Relaxed crystal structures

Ca3Ga3Ge3O14 (P321), relaxed in r2SCAN:
{"group": "P321", "cell": {"a": 8.138, "c": 4.973}, "sites": [["Ca", "3e", 0.4197, 0, 0], ["Ga", "3f", 0.7572, 0, 0.5], ["Ge", "1a", 0, 0, 0], ["Ge", "2d", "1/3", "2/3", 0.4568], ["O", "2d", "1/3", "2/3", 0.802], ["O", "6g", 0.0782, 0.2138, 0.7708], ["O", "6g", 0.1476, 0.6839, 0.3026]]}

GeMoO5 (P4/n), relaxed in r2SCAN:
{"group": "P4/n", "origin": 2, "cell": {"a": 6.377, "c": 4.288}, "sites": [["Mo", "2c", 0.25, 0.25, 0.1836], ["Ge", "2b", 0.25, 0.75, 0.5], ["O", "2c", 0.25, 0.25, 0.7874], ["O", "8g", 0.3101, 0.5345, 0.2677]]}

CsAl3Ge3O11 (P21), relaxed in r2SCAN:
{"group": "P2_1", "cell": {"a": 5.444, "b": 9.176, "c": 11.533, "beta": 102.21}, "sites": [["Cs", "2a", 0.7508, 0.4991, -0.0009], ["Al", "2a", 0.75, 0.3149, 0.4927], ["Al", "2a", 0.7619, 0.6846, 0.5063], ["Al", "2a", 0.8224, 0.1787, 0.2453], ["Ge", "2a", 0.8199, 0.8267, 0.2514], ["Ge", "2a", 0.3229, 0.6747, 0.2554], ["Ge", "2a", 0.3225, 0.3188, 0.2443], ["O", "2a", 0.7456, 0.5001, 0.4938], ["O", "2a", 0.921, 0.2214, 0.3959], ["O", "2a", 0.9195, 0.7794, 0.4], ["O", "2a", 0.4202, 0.7259, 0.4026], ["O", "2a", 0.4188, 0.2746, 0.3953], ["O", "2a", 0.7175, 0, 0.2149], ["O", "2a", 0.2101, 0.4995, 0.2221], ["O", "2a", 0.0713, 0.2133, 0.175], ["O", "2a", 0.0717, 0.7849, 0.1822], ["O", "2a", 0.5728, 0.7082, 0.1841], ["O", "2a", 0.5742, 0.2927, 0.1774]]}

GeWO4 (P213), relaxed in r2SCAN:
{"group": "P2_13", "cell": {"a": 7.295}, "sites": [["Ge", "4a", 0.8182, 0.8182, 0.8182], ["W", "4a", 0.1626, 0.1626, 0.1626], ["O", "4a", 0.2997, 0.2997, 0.2997], ["O", "12b", 0.8575, 0.7694, 0.5578]]}

SnGe3W4O16 (R3), relaxed in r2SCAN:
{"group": "R3", "cell": {"a": 10.395, "c": 12.576}, "sites": [["Sn", "3a", 0, 0, 0.8383], ["Ge", "9b", 0.2879, 0.0773, 0.3939], ["W", "3a", 0, 0, 0.1636], ["W", "9b", 0.7243, 0.9508, 0.6104], ["O", "3a", 0, 0, 0.3013], ["O", "9b", 0.6266, 0.7705, 0.5606], ["O", "9b", 0.1296, 0.1809, 0.7273], ["O", "9b", 0.327, 0.251, 0.3083], ["O", "9b", 0.6992, 0.5108, 0.4517], ["O", "9b", 0.853, 0.0706, 0.5109]]}

PbGeWO5 (C2/m), relaxed in r2SCAN:
{"group": "C2/m", "cell": {"a": 14.585, "b": 5.842, "c": 7.294, "beta": 115.13}, "sites": [["Pb", "4i", 0.1377, 0, 0.0725], ["Ge", "4i", 0.5271, 0, 0.221], ["W", "4i", 0.1929, 0, 0.651], ["O", "4i", 0.1192, 0, 0.3817], ["O", "4i", 0.3276, 0, 0.7185], ["O", "8j", 0.1672, 0.2392, 0.7675], ["O", "4g", 0, 0.2799, 0]]}

MgGe2W3O12 (R-3c), relaxed in r2SCAN:
{"group": "R-3c", "cell": {"a": 8.418, "c": 27.275}, "sites": [["Mg", "6b", 0, 0, 0], ["Ge", "12c", 0, 0, 0.1634], ["W", "18e", 0.2695, 0, 0.25], ["O", "36f", 0.2116, 0.1265, 0.2058], ["O", "36f", 0.204, 0.1872, 0.0487]]}

GeWO4 (P21/c), relaxed in r2SCAN:
{"group": "P2_1/a", "cell": {"a": 12.964, "b": 4.932, "c": 5.267, "beta": 105.12}, "sites": [["Ge", "4e", 0.1565, 0.2943, 0.1779], ["W", "4e", 0.0772, 0.7654, 0.6284], ["O", "4e", 0.0076, 0.0551, 0.7276], ["O", "4e", 0.0737, 0.4477, 0.3999], ["O", "4e", 0.1316, 0.611, 0.9448], ["O", "4e", 0.2008, 0.911, 0.5985]]}

GeWO4 (P21/c), relaxed in PBEsol:
{"group": "P2_1/a", "cell": {"a": 12.962, "b": 4.919, "c": 5.236, "beta": 105.84}, "sites": [["Ge", "4e", 0.1577, 0.2829, 0.182], ["W", "4e", 0.077, 0.763, 0.6275], ["O", "4e", 0.0104, 0.0566, 0.7324], ["O", "4e", 0.0711, 0.4442, 0.3956], ["O", "4e", 0.1376, 0.6082, 0.9447], ["O", "4e", 0.1999, 0.9063, 0.585]]}

GeWO4 (Cc), relaxed in r2SCAN:
{"group": "Cc", "cell": {"a": 11.912, "b": 4.931, "c": 5.523, "beta": 104.14}, "sites": [["Ge", "4a", 0, 0.1788, 0], ["W", "4a", 0.2414, 0.2533, 0.7635], ["O", "4a", 0.0844, 0.0878, 0.7471], ["O", "4a", 0.1872, 0.4804, 0.5043], ["O", "4a", 0.2802, 0.0251, 0.0905], ["O", "4a", 0.3848, 0.4006, 0.8637]]}
